Relaxed surfaces of N17Sc20Ge6Ba4Hf2Cs2 (I4/mmm)

Miller indices refer to the conventional cell with roughly a = 4.5 Å, c = 88.7 Å. A slab's termination, or an adsorbate's site, needn't be the most stable one. Unless it was free, the lattice is the bulk crystal's, which may come from another functional.

A (001) slab (4 Ba, 2 Cs, 6 Ge, 2 Hf, 17 N and 20 Sc atoms, net moment 1.1 μB), relaxed in r2SCAN:
51
Lattice="4.5271 0 0 0 4.5271 0 0 0 57.9036" pbc="T T F"
Cs 0 0 8.124
Ge 2.264 2.264 9.974
Sc 2.264 0 11.385
Sc 0 2.264 11.385
N 0 0 11.572
Hf 0 0 13.659
N 2.264 0 13.673
N 0 2.264 13.673
Sc 2.264 2.264 13.821
N 2.264 2.264 15.925
N 0 0 15.953
Sc 2.264 0 15.987
Sc 0 2.264 15.987
Sc 0 0 18.092
N 2.264 0 18.225
N 0 2.264 18.225
Sc 2.264 2.264 18.249
N 2.264 2.264 20.412
Sc 2.264 0 20.462
Sc 0 2.264 20.462
Ge 0 0 22.122
Ba 2.264 2.264 23.318
Ba 0 0 26.131
Ge 2.264 2.264 27.063
N 0 0 28.952
Sc 2.264 0 28.952
Sc 0 2.264 28.952
Ge 2.264 2.264 30.841
Ba 0 0 31.773
Ba 2.264 2.264 34.586
Ge 0 0 35.782
Sc 2.264 0 37.442
Sc 0 2.264 37.442
N 2.264 2.264 37.492
N 2.264 0 39.679
N 0 2.264 39.679
Sc 2.264 2.264 39.655
Sc 0 0 39.811
Sc 2.264 0 41.916
Sc 0 2.264 41.916
N 0 0 41.951
N 2.264 2.264 41.978
Sc 2.264 2.264 44.082
Hf 0 0 44.244
N 2.264 0 44.23
N 0 2.264 44.23
N 0 0 46.332
Sc 2.264 0 46.519
Sc 0 2.264 46.519
Ge 2.264 2.264 47.93
Cs 0 0 49.78

A (001) slab with Ba4Ge4Sc4 beyond the crystal's formula (12 Ba, 4 Cs, 16 Ge, 4 Hf, 34 N and 44 Sc atoms, net moment 4.1 μB), relaxed in r2SCAN:
114
Lattice="6.4022 0 0 0 6.4022 0 0 0 66.2302" pbc="T T F"
Ba 3.201 3.201 7.765
Ba 0 0 7.87
Ge 3.201 0 9.001
Ge 0 3.201 9.001
N 0 0 10.819
Sc 1.509 1.509 10.83
Sc 4.894 1.509 10.83
Sc 1.509 4.893 10.83
Sc 4.894 4.893 10.83
Ge 3.201 0 12.708
Ge 0 3.201 12.708
Ba 0 0 13.777
Ba 3.201 3.201 13.853
Ba 3.201 0 16.651
Ba 0 3.201 16.651
Ge 0 0 17.784
Ge 3.201 3.201 17.797
N 3.201 0 19.532
Sc 1.599 1.599 19.483
Sc 4.804 1.599 19.483
N 0 3.201 19.532
Sc 1.599 4.804 19.483
Sc 4.804 4.804 19.483
Sc 3.201 0 21.698
N 1.601 1.601 21.724
N 4.801 1.601 21.724
Sc 0 3.201 21.698
N 1.601 4.801 21.724
N 4.801 4.801 21.724
Sc 0 0 21.855
Sc 3.201 3.201 21.855
N 0 0 23.998
N 3.201 0 24.022
Sc 1.6 1.6 23.959
Sc 4.802 1.6 23.959
N 0 3.201 24.022
N 3.201 3.201 23.997
Sc 1.6 4.802 23.959
Sc 4.802 4.802 23.959
Sc 3.201 0 26.123
Sc 0 3.201 26.123
Hf 0 0 26.287
N 1.601 1.601 26.276
N 4.802 1.601 26.276
Hf 3.201 3.201 26.287
N 1.601 4.802 26.276
N 4.802 4.802 26.276
N 0 0 28.379
N 3.201 3.201 28.378
Sc 1.601 1.601 28.561
Sc 4.802 1.601 28.561
Sc 1.601 4.802 28.561
Sc 4.802 4.802 28.561
Ge 3.201 0 29.99
Ge 0 3.201 29.99
Cs 0 0 31.765
Cs 3.201 3.201 31.765
Cs 3.201 0 34.465
Cs 0 3.201 34.465
Ge 0 0 36.24
Ge 3.201 3.201 36.24
Sc 1.601 1.601 37.669
Sc 4.802 1.601 37.669
Sc 1.601 4.802 37.669
Sc 4.802 4.802 37.669
N 3.201 0 37.852
N 0 3.201 37.851
Hf 3.201 0 39.943
Hf 0 3.201 39.943
N 1.601 1.601 39.954
N 4.802 1.601 39.954
N 1.601 4.802 39.954
N 4.802 4.802 39.954
Sc 0 0 40.107
Sc 3.201 3.201 40.107
N 0 0 42.209
N 3.201 0 42.233
N 0 3.201 42.232
N 3.201 3.201 42.209
Sc 1.6 1.601 42.271
Sc 4.802 1.601 42.271
Sc 1.6 4.802 42.271
Sc 4.802 4.802 42.271
Sc 3.201 0 44.375
Sc 0 3.201 44.376
Sc 0 0 44.532
N 1.601 1.6 44.506
N 4.801 1.6 44.506
Sc 3.201 3.201 44.532
N 1.601 4.802 44.506
N 4.801 4.802 44.506
N 0 0 46.698
Sc 1.599 1.603 46.747
Sc 4.804 1.603 46.747
N 3.201 3.201 46.698
Sc 1.599 4.8 46.747
Sc 4.804 4.8 46.747
Ge 3.201 0 48.433
Ge 0 3.201 48.446
Ba 0 0 49.579
Ba 3.201 3.201 49.579
Ba 3.201 0 52.377
Ba 0 3.201 52.453
Ge 0 0 53.523
Ge 3.201 3.201 53.523
Sc 1.509 1.692 55.4
Sc 4.894 1.692 55.4
N 0 3.201 55.411
Sc 1.509 4.71 55.4
Sc 4.894 4.71 55.4
Ge 0 0 57.229
Ge 3.201 3.201 57.229
Ba 0 3.201 58.36
Ba 3.201 0 58.465
